Relaxed surfaces of ZrTi2B4C (R-3m)

Miller indices refer to the conventional cell with roughly a = 3.1 Å, c = 27.7 Å. A slab's termination, or an adsorbate's site, needn't be the most stable one. Unless it was free, the lattice is the bulk crystal's, which may come from another functional.

A (01-18) slab (20 B, 5 C, 10 Ti and 5 Zr atoms), relaxed in r2SCAN:
40
Lattice="3.0891 0 0 0 11.7133 0 0 0 24.2516" pbc="T T F"
B 0 2.301 7.579
B 1.545 6.836 7.714
Zr 1.545 4.232 7.799
C 1.545 10.096 7.847
Ti 0 8.6 7.956
Ti 0 11.52 8.031
B 1.545 1.727 8.116
B 0 6.218 8.117
B 1.545 0.642 9.627
B 0 5.113 9.615
Zr 0 2.596 10.011
Ti 1.545 6.964 10.012
C 0 8.443 10.036
Ti 1.545 9.94 10.082
B 0 0.058 10.314
B 1.545 4.546 10.3
B 1.545 3.509 11.792
B 0 10.721 11.782
Zr 1.545 0.969 12.126
Ti 0 5.327 12.072
C 1.545 6.825 12.126
Ti 0 8.324 12.179
B 0 2.93 12.469
B 1.545 10.142 12.46
B 0 1.88 13.938
B 1.545 9.105 13.952
Ti 1.545 3.71 14.169
C 0 5.208 14.216
Ti 1.545 6.687 14.24
Zr 0 11.055 14.241
B 1.545 1.295 14.625
B 0 8.537 14.636
B 1.545 0.211 16.136
B 0 7.433 16.135
Ti 0 2.131 16.22
Ti 0 5.05 16.295
C 1.545 3.555 16.405
B 1.545 6.815 16.538
Zr 1.545 9.419 16.452
B 0 11.35 16.673

A (01-15) slab (40 B, 10 C, 20 Ti and 10 Zr atoms), relaxed in r2SCAN:
80
Lattice="3.0891 0 0 0 20.6096 0 0 0 27.0592" pbc="T T F"
Zr 0 12.429 7.538
B 1.545 10.583 7.694
B 0 20.464 7.663
B 1.545 20.322 8.113
B 0 10.149 8.345
Ti 0 18.37 8.498
Ti 1.545 8.298 8.637
C 1.545 16.96 8.609
C 0 6.879 8.721
Ti 0 15.58 9.029
Ti 1.545 5.451 9.115
B 1.545 13.721 9.102
B 0 3.689 9.198
Zr 0 1.194 9.714
B 1.545 3.178 9.73
B 1.545 19.681 9.828
B 0 13.322 9.868
B 0 9.416 10.048
Zr 1.545 11.39 10.013
B 0 19.269 10.627
B 1.545 8.989 10.836
Ti 1.545 17.401 10.814
Ti 0 7.173 10.955
C 0 15.921 11.089
C 1.545 5.703 11.19
B 1.545 2.377 11.396
Ti 0 4.253 11.434
Ti 1.545 14.474 11.404
B 0 12.637 11.564
B 0 1.939 12.157
Zr 1.545 20.564 12.188
B 0 18.56 12.274
Zr 0 10.247 12.437
B 1.545 12.226 12.359
B 1.545 8.268 12.484
B 1.545 18.132 13.059
Ti 0 16.271 13.201
Ti 1.545 5.992 13.306
B 0 7.838 13.258
C 0 4.517 13.53
C 1.545 14.822 13.53
B 0 1.197 13.801
Ti 1.545 3.043 13.753
Ti 0 13.373 13.858
B 1.545 11.512 14
B 1.545 0.767 14.576
Zr 0 19.397 14.622
B 1.545 17.418 14.7
B 0 11.084 14.785
B 0 7.096 14.902
Zr 1.545 9.08 14.871
B 0 17.007 15.495
Ti 0 4.782 15.626
B 1.545 6.658 15.664
Ti 1.545 15.17 15.655
C 1.545 3.332 15.87
C 0 13.723 15.97
Ti 0 1.862 16.104
B 1.545 0.045 16.223
Ti 1.545 12.243 16.245
B 0 10.375 16.433
Zr 1.545 18.254 17.046
B 0 20.228 17.011
B 1.545 9.963 17.231
B 0 16.322 17.191
B 1.545 5.856 17.33
Zr 0 7.841 17.345
Ti 1.545 3.583 17.944
B 0 5.345 17.861
Ti 0 14.064 18.03
B 1.545 15.923 17.957
C 0 2.156 18.339
Ti 1.545 0.737 18.422
C 1.545 12.684 18.45
Ti 0 11.274 18.561
B 0 19.495 18.714
B 1.545 9.322 18.946
B 0 9.18 19.396
B 1.545 19.062 19.365
Zr 0 17.215 19.522

A (0 1 -1 11) slab (24 B, 6 C, 12 Ti and 6 Zr atoms), relaxed in r2SCAN with the first 18 atoms held:
48
Lattice="3.0891 0 0 1.5445 13.5103 0 0 0 26.05" pbc="T T F"
Ti 1.545 9.145 11.192
B 1.545 11.59 11.179
B 3.089 10.916 11.765
Zr 3.089 13.467 11.865
B 1.545 2.508 11.965
Ti 3.089 4.279 12.538
B 3.089 1.834 12.55
C 1.545 5.741 12.785
Ti 3.089 7.203 13.031
B 3.089 9.647 13.019
B 1.545 8.974 13.604
Zr 1.545 11.525 13.704
B 3.089 0.566 13.804
Ti 1.545 2.337 14.377
B 3.089 13.402 14.39
C 3.089 3.799 14.624
Ti 1.545 5.26 14.871
B 1.545 7.705 14.858
B 3.089 2.101 7.7
Zr 1.545 3.871 8.099
B 1.545 1.441 8.161
B 1.545 6.446 8.434
B 3.089 5.784 8.776
Ti 3.089 8.156 8.906
C 1.544 9.646 9.044
B 3.089 13.509 9.289
Ti 3.089 11.046 9.444
B 1.545 12.856 9.873
Zr 3.089 1.883 10.054
B 3.089 4.449 10.068
B 1.545 3.782 10.658
Ti 1.545 6.213 10.712
C 3.089 7.68 10.942
B 3.089 7.041 15.487
Zr 3.09 9.582 15.515
B 3.089 12.125 15.639
Ti 3.089 0.367 16.162
B 1.545 11.448 16.228
C 1.545 1.887 16.514
Ti 3.089 3.366 16.649
B 3.089 5.732 16.833
B 1.545 5.066 17.174
Zr 1.545 7.615 17.414
B 1.545 10.135 17.554
Ti 3.089 11.94 17.906
B 3.089 9.488 17.972
Ti 1.545 1.227 18.423
C 1.545 13.417 18.385
